Relaxed surfaces of BaSnTeO6 (P312)

Miller indices refer to the conventional cell with roughly a = 5.4 Å, c = 5.8 Å. A slab's termination, or an adsorbate's site, needn't be the most stable one. Unless it was free, the lattice is the bulk crystal's, which may come from another functional.

A (0001) slab (6 Ba, 36 O, 6 Sn and 6 Te atoms), relaxed in r2SCAN:
54
Lattice="5.3519 0 0 0 9.2697 0 0 0 33.1332" pbc="T T F"
Ba 5.288 9.236 8.36
O 3.209 0.043 9.64
O 3.686 2.676 9.575
O 3.83 6.503 9.635
O 1.096 1.695 9.67
O 0.651 4.76 9.684
O 0.96 7.508 9.737
Sn 5.347 3.133 10.712
Te 2.695 1.565 10.783
Te 5.335 6.163 10.782
Sn 2.683 7.685 10.849
O 1.731 2.844 11.844
O 2.085 0.104 11.906
O 4.285 1.736 11.872
O 4.667 4.708 11.879
O 1.549 6.36 11.928
O 4.405 7.438 11.949
Ba 0.005 0.011 13.682
Ba 2.671 4.624 13.676
O 3.302 0.082 15.449
O 1.109 1.74 15.448
O 3.639 2.812 15.449
O 0.625 4.724 15.456
O 3.764 6.361 15.458
O 0.94 7.457 15.458
Te 2.684 1.545 16.565
Sn 0.007 3.09 16.568
Te 5.344 6.18 16.568
Sn 2.669 7.725 16.565
O 2.051 0.089 17.677
O 4.263 1.726 17.675
O 1.736 2.822 17.676
O 4.726 4.717 17.684
O 1.567 6.375 17.685
O 4.389 7.447 17.684
Ba 2.671 4.646 19.451
Ba 0.005 9.259 19.457
O 1.127 1.725 21.205
O 3.623 2.803 21.184
O 0.591 4.739 21.227
O 3.361 0.073 21.254
O 3.743 6.371 21.261
O 0.945 7.479 21.289
Sn 5.344 3.05 22.285
Te 2.693 1.528 22.351
Te 5.332 6.2 22.35
Sn 2.681 7.768 22.421
O 2.025 0.125 23.449
O 1.716 2.873 23.396
O 4.197 1.868 23.498
O 4.818 4.678 23.493
O 1.58 6.33 23.463
O 4.341 7.311 23.558
Ba 2.74 4.601 24.774

A (0001) slab (3 Ba, 18 O, 3 Sn and 3 Te atoms), relaxed in r2SCAN with the first 9 atoms held:
27
Lattice="5.3519 0 0 -2.6759 4.6349 0 0 0 31.3577" pbc="T T F"
Ba 0 0 13.678
O 3.302 0.085 15.453
O 1.099 1.733 15.453
O 3.627 2.817 15.453
Te 2.676 1.545 16.567
Sn 0 3.09 16.567
O 2.05 0.085 17.68
O 4.253 1.733 17.68
O 1.725 2.817 17.68
Ba 0 0 8.036
O 3.233 0.061 9.406
O 1.112 1.805 9.406
O 3.683 2.769 9.406
Te 2.676 1.545 10.602
Sn 0 3.09 10.622
O 1.986 0.08 11.665
O 4.289 1.68 11.665
O 1.752 2.875 11.665
Ba 0 0 19.64
O 3.229 0.065 21.177
O 1.118 1.806 21.177
O 3.681 2.764 21.177
Te 2.676 1.545 22.333
Sn 0 3.09 22.428
O 1.963 0.112 23.372
O 4.273 1.644 23.372
O 1.792 2.879 23.372

A (10-11) slab (3 Ba, 18 O, 3 Sn and 3 Te atoms), relaxed in r2SCAN with the first 9 atoms held:
27
Lattice="5.3519 0 0 2.6759 7.407 0 0 0 25.3611" pbc="T T F"
O 4.726 4.782 11.515
O 3.627 1.854 11.607
Sn 5.352 2.893 12.09
O 1.099 1.175 12.452
Ba 2.676 6.113 12.693
O 1.725 3.591 13
Te 2.676 1.927 13.295
O 3.302 0.145 13.737
O 4.253 2.912 13.846
O 4.961 0.386 8.106
O 6.439 4.857 8.071
Sn 2.702 6.023 8.684
O 3.8 4.245 8.805
Ba 2.834 1.638 8.889
O 4.558 6.577 9.492
Te 5.42 4.856 9.679
O 5.97 3.035 10.131
O 6.991 5.748 10.422
O 3.793 6.162 15.149
O 2.084 1.872 15.19
Sn 5.422 7.385 15.7
O 6.518 5.627 15.928
Ba 5.283 3.243 16.202
O 4.479 0.543 16.718
Te 2.801 6.287 16.743
O 4.281 7.304 17.407
O 3.097 4.724 17.622

A (11-22) slab (6 Ba, 36 O, 6 Sn and 6 Te atoms), relaxed in r2SCAN:
54
Lattice="7.8756 0 0 0 9.2697 0 0 0 28.0475" pbc="T T F"
O 4.024 9.216 8.118
O 2.172 7.187 8.727
O 1.911 2.136 8.971
Ba 0.159 0.265 9.281
Sn 3.697 1.561 9.364
O 5.664 7.514 9.407
Te 3.757 7.799 9.385
O 5.748 1.745 9.632
O 6.264 4.507 9.829
O 3.329 9.187 10.611
Ba 1.679 4.568 10.682
O 3.789 6.404 10.727
O 3.899 3.068 10.763
Sn 5.831 6.151 10.998
Te 5.804 3.092 11.055
O 7.684 2.733 11.38
O 7.807 6.504 11.502
O 0.069 9.187 11.834
O 5.572 4.561 12.274
O 5.592 1.856 12.548
O 5.718 7.508 12.574
Te 7.583 7.707 13.033
Sn 7.565 1.517 13.087
Ba 3.746 9.243 13.238
O 1.589 7.572 13.469
O 1.676 1.742 13.623
O 1.941 4.506 13.769
O 7.152 9.141 14.278
O 7.416 6.377 14.425
O 7.503 2.937 14.579
Ba 5.346 4.608 14.809
Te 1.509 3.072 15.014
Sn 1.527 6.152 14.961
O 3.375 2.873 15.474
O 3.501 6.491 15.499
O 3.52 9.196 15.774
O 1.148 4.552 16.213
O 1.285 1.869 16.545
O 1.408 7.368 16.668
Sn 3.261 1.517 17.05
Te 3.288 7.727 16.993
O 5.304 1.769 17.321
O 5.193 7.703 17.285
O 5.763 4.552 17.437
Ba 7.413 9.203 17.365
O 2.828 9.142 18.219
O 3.344 6.38 18.415
O 3.428 2.879 18.64
Te 5.335 3.164 18.663
Sn 5.396 6.196 18.684
Ba 1.057 4.9 18.766
O 7.182 6.771 19.076
O 6.921 2.552 19.321
O 5.069 4.581 19.929

A (10-12) slab (10 Ba, 60 O, 10 Sn and 10 Te atoms), relaxed in r2SCAN with the first 36 atoms held:
90
Lattice="10.7038 0 0 0 10.9229 0 0 0 28.0866" pbc="T T F"
O 0.626 8.001 11.813
O 5.978 8.001 11.813
Te 0 9.829 11.986
Te 5.352 9.829 11.986
O 4.401 0.574 12.258
O 9.753 0.574 12.258
Ba 0 3.056 12.803
Ba 5.352 3.056 12.803
O 3.627 6.386 12.82
O 8.979 6.386 12.82
O 1.577 10.577 12.832
O 6.929 10.577 12.832
O 1.099 5.466 13.394
O 6.451 5.466 13.394
Sn 0 7.207 13.62
Sn 5.352 7.207 13.62
O 4.726 9.179 13.703
O 10.078 9.179 13.703
O 3.302 4.068 14.265
O 8.654 4.068 14.265
Te 2.676 5.895 14.438
Te 8.028 5.895 14.438
O 1.725 7.564 14.71
O 7.077 7.564 14.71
O 0.951 2.453 15.272
O 6.303 2.453 15.272
O 4.253 6.644 15.283
O 9.605 6.644 15.283
Ba 2.676 10.046 15.255
Ba 8.028 10.046 15.255
O 3.775 1.532 15.845
O 9.127 1.532 15.845
Sn 2.676 3.273 16.072
Sn 8.028 3.273 16.072
O 2.05 5.246 16.155
O 7.402 5.246 16.155
O 9.015 3.498 8.09
O 3.56 3.664 8.116
Ba 0.131 0.527 8.211
O 6.412 2.676 8.523
O 1.007 2.805 8.515
Sn 5.309 4.32 9.015
O 10.184 6.31 8.994
Sn 10.582 4.453 9.076
O 5.057 6.221 9.067
O 2.977 1.099 9.263
O 8.656 1.072 9.358
Te 7.982 2.914 9.596
Te 2.623 2.975 9.618
O 1.693 4.598 10.134
O 7.11 4.55 10.11
Ba 7.923 7.037 10.175
Ba 2.88 6.979 10.259
O 0.941 10.325 10.355
O 6.304 10.251 10.381
O 4.21 3.535 10.581
O 9.56 3.527 10.585
O 9.136 9.404 10.923
O 3.733 9.402 10.997
Sn 7.995 0.203 11.131
Sn 2.688 0.256 11.136
O 7.339 2.131 11.265
O 1.991 2.191 11.313
O 6.038 0.138 16.72
O 0.708 0.171 16.784
Te 0.023 1.979 16.893
Te 5.347 1.952 16.885
O 4.433 3.634 17.157
O 9.699 3.609 17.262
O 3.771 9.265 17.535
Ba 0.012 6.138 17.555
Ba 5.257 6.158 17.562
O 9.174 9.281 17.568
O 1.539 2.767 17.74
O 6.944 2.729 17.755
O 1.178 8.516 17.992
O 6.555 8.529 18.03
Sn 0.12 10.221 18.535
Sn 5.374 10.209 18.48
O 10.032 1.224 18.609
O 4.883 1.27 18.655
Te 2.777 8.769 19.079
Te 8.145 8.831 19.076
O 2.999 6.981 19.323
O 8.41 7.08 19.468
O 7.09 10.347 19.687
Ba 7.953 1.819 19.834
O 1.758 10.205 19.792
O 4.319 9.388 20.027
O 9.574 9.629 20.076

A (2-1-12) slab (6 Ba, 36 O, 6 Sn and 6 Te atoms), relaxed in r2SCAN:
54
Lattice="7.8756 0 0 0 9.2697 0 0 0 26.2104" pbc="T T F"
O 7.441 9.216 7.644
O 1.756 6.638 7.945
O 2.256 2.435 8.186
O 6.745 6.677 8.184
O 6.758 2.738 8.291
Ba 4.101 0.245 8.371
Sn 0.574 1.568 8.467
Te 0.428 7.728 8.522
O 1.621 9.12 9.123
O 5.101 4.494 9.802
Ba 2.429 4.535 9.909
O 4.951 1.786 10.141
Sn 6.261 6.156 10.12
Te 6.394 3.08 10.154
O 4.773 7.606 10.172
O 0.034 7.413 10.348
O 7.872 1.851 10.404
O 7.59 4.573 10.391
O 3.31 9.243 11.826
O 3.026 6.493 12.005
O 6.093 2.956 12.065
O 5.889 6.406 12.136
Te 4.506 7.751 12.108
Ba 0.644 0.015 12.19
Sn 4.577 1.565 12.188
O 3.024 2.937 12.188
O 5.795 9.173 12.41
O 1.466 4.538 13.8
Ba 6.616 4.65 14.02
Sn 2.683 6.2 14.023
O 4.237 7.572 14.023
O 1.372 1.771 14.075
Te 2.754 3.116 14.102
O 1.168 7.591 14.145
O 4.234 1.858 14.205
O 3.95 4.608 14.385
O 7.264 6.486 15.806
O 7.546 9.208 15.819
O 7.227 2.778 15.863
O 2.488 2.971 16.039
Sn 0.999 1.521 16.09
O 2.31 6.421 16.069
Te 0.867 7.715 16.056
Ba 4.832 9.17 16.301
O 2.159 9.128 16.409
O 5.639 4.485 17.087
Te 6.833 3.093 17.688
Sn 6.686 6.203 17.743
Ba 3.16 4.88 17.84
O 0.503 7.373 17.919
O 0.516 2.042 18.026
O 5.005 7.07 18.024
O 5.505 2.004 18.266
O 7.695 4.581 18.567
